Relaxed structures from a DFT study of interstitial C at the coincidence interface of Si-terminated NiSi2(111) with Ti-terminated TiN(111)

They can include metastable forms and reference structures, such as a clean host or a free molecule. Learned potentials proposed many of the starting structures, and made any amorphous part.

A slab (CN36Ni35Si70Ti48, net moment 7.3 μB), relaxed in r2SCAN with the first 45 atoms held:
190
Lattice="9.52 3.2978 0 -7.616 6.5957 0 0 0 36.29" pbc="T T F"
N 3.157 1.159 12.534
N 0.295 1.735 12.628
N 5.086 3.35 12.628
N -3.527 4.989 12.628
N -2.555 2.259 12.672
N 7.907 2.807 12.701
N 2.234 3.922 12.666
N -0.645 4.449 12.701
N -6.39 5.574 12.666
N 4.113 6.116 12.701
N 1.253 6.656 12.745
N -1.605 7.173 12.666
Ti 4.711 1.685 13.67
Ti 1.925 2.243 13.67
Ti -4.781 6.147 13.67
Ti -0.062 0.108 13.814
Ti 3.856 4.473 13.814
Ti -1.939 5.492 13.814
Ti -0.971 2.774 13.925
Ti -3.793 3.373 13.925
Ti 6.619 3.927 13.925
Ti 0.979 4.978 13.91
Ti 2.844 7.257 13.91
Ti -0.063 7.733 13.91
Si 1.121 2.339 15.942
Si 5.196 2.333 15.942
Si -4.462 5.402 15.942
Si 2.997 5.608 15.928
Si -0.526 5.669 15.928
Si 1.288 8.69 15.928
Si -2.555 2.259 15.977
Ni 3.157 1.159 16.403
Ni -0.691 1.114 16.601
Ni -2.496 4.445 16.601
Ni 5.042 4.515 16.601
Ni 1.219 4.474 16.86
Ni 3.159 7.717 16.86
Ni -0.619 7.776 16.86
Si -0.662 3.339 17.449
Si 3.169 3.348 17.356
Si 6.954 3.377 17.449
Si -6.36 6.671 17.356
Si -2.569 6.651 17.356
Si 5.083 6.656 17.449
Si 1.253 6.656 17.575
Ti -0.02 0.057 6.505
Ti 4.748 1.71 6.503
Ti 1.884 2.259 6.503
Ti -0.971 2.807 6.506
Ti -3.822 3.354 6.506
Ti 6.649 3.908 6.506
Ti 3.793 4.459 6.505
Ti 0.934 5.006 6.508
Ti -1.917 5.552 6.505
Ti -4.776 6.1 6.502
Ti 2.84 7.201 6.508
Ti -0.014 7.754 6.508
N 1.567 0.607 7.654
N -1.289 1.156 7.666
N 6.331 2.255 7.662
N 3.476 2.81 7.654
N 0.621 3.357 7.662
N -2.234 3.903 7.666
N -5.095 4.457 7.662
N 5.379 5.008 7.666
N 2.523 5.56 7.665
N -0.329 6.101 7.665
N -3.187 6.651 7.654
N 1.566 8.301 7.665
Ti 3.157 1.158 8.861
Ti 0.298 1.711 8.884
Ti -2.555 2.257 8.898
Ti 7.915 2.804 8.895
Ti 5.066 3.357 8.884
Ti 2.209 3.913 8.884
Ti -0.647 4.455 8.895
Ti -3.508 5.001 8.883
Ti -6.37 5.555 8.884
Ti 4.108 6.107 8.895
Ti 1.253 6.654 8.904
Ti -1.599 7.197 8.884
N 4.755 1.709 10.139
N 1.881 2.266 10.139
N -4.78 6.095 10.139
N -0.036 0.052 10.161
N -0.97 2.805 10.17
N -3.821 3.357 10.17
N 6.646 3.909 10.17
N 3.796 4.477 10.161
N 0.943 5.012 10.173
N -1.904 5.542 10.161
N 2.831 7.208 10.173
N -0.014 7.745 10.173
Ti 1.559 0.602 11.382
Ti 6.359 2.259 11.442
Ti 3.474 2.82 11.382
Ti 0.604 3.381 11.441
Ti -5.107 4.432 11.441
Ti -3.178 6.648 11.382
Ti -1.287 1.155 11.453
Ti -2.234 3.908 11.453
Ti 5.375 5.009 11.453
Ti 2.515 5.563 11.476
Ti -0.323 6.108 11.476
Ti 1.568 8.294 11.475
Si 3.161 1.158 18.838
Si -0.652 1.146 18.945
Si -2.547 4.455 18.947
Si 5.062 4.467 18.945
Si 1.252 4.464 19.092
Si -0.647 7.753 19.095
Si 3.149 7.753 19.096
Ni 3.194 3.336 19.725
Ni -2.59 6.636 19.748
Ni -6.352 6.696 19.748
Ni -0.672 3.324 19.776
Ni 6.957 3.388 19.801
Ni 5.088 6.65 19.793
Ni 1.245 6.657 19.895
Si 5.061 2.239 20.545
Si 1.274 2.275 20.539
Si -2.556 2.262 20.596
Si -0.675 5.532 20.555
Si 3.172 5.54 20.553
Si -4.472 5.559 20.56
Si 1.261 8.879 20.563
Si -0.652 3.33 22.103
Si 3.186 3.356 22.072
Si 6.962 3.373 22.136
Si -2.571 6.636 22.096
Si -6.347 6.685 22.096
Si 5.067 6.658 22.125
Si 1.239 6.658 22.169
Ni 5.064 2.237 22.887
Ni -2.56 2.269 22.933
Ni 1.29 2.294 22.869
Ni -0.67 5.512 22.875
Ni -4.473 5.556 22.906
Ni 3.145 5.554 22.874
Ni 1.268 8.879 22.894
Si -0.617 1.192 23.644
Si 5.038 4.456 23.645
Si -0.644 7.722 23.627
Si 3.15 1.157 23.696
Si -2.572 4.466 23.715
Si 1.251 4.464 23.716
Si 3.158 7.747 23.696
Si 5.039 2.239 25.22
Si -2.561 2.29 25.245
Si 1.289 2.288 25.222
Si -0.658 5.514 25.228
Si 3.125 5.57 25.229
Si 1.282 8.853 25.225
Si -4.463 5.559 25.258
Ni -0.59 1.205 25.932
Ni 5.002 4.478 25.933
Ni -0.644 7.691 25.914
Ni 3.145 1.154 26.037
Ni 3.166 7.748 26.037
Ni -2.565 4.475 26.056
Ni 1.25 4.463 26.083
Si 6.97 3.357 26.464
Si -6.374 6.65 26.85
Si -0.664 3.361 26.863
Si 3.159 3.352 26.86
Si 5.066 6.647 26.853
Si -2.558 6.674 26.85
Si 1.252 6.67 26.859
Si -0.621 1.178 28.3
Si 5.028 4.471 28.302
Si -0.651 7.722 28.29
Si 3.111 1.15 28.444
Si 3.185 7.721 28.443
Si -2.547 4.502 28.452
Si 1.25 4.458 28.484
Ni 6.966 3.357 28.572
Ni -0.677 3.315 29.171
Ni 3.202 3.362 29.169
Ni -6.439 6.617 29.157
Ni 5.125 6.607 29.16
Ni -2.55 6.745 29.157
Ni 1.221 6.7 29.169
Si 1.261 2.237 29.872
Si -4.46 5.557 29.867
Si -0.679 5.56 29.868
Si 3.163 5.579 29.871
Si 5.353 2.439 29.963
Si 6.969 5.214 29.962
Si 0.949 9.02 29.967
C 6.963 3.361 30.585
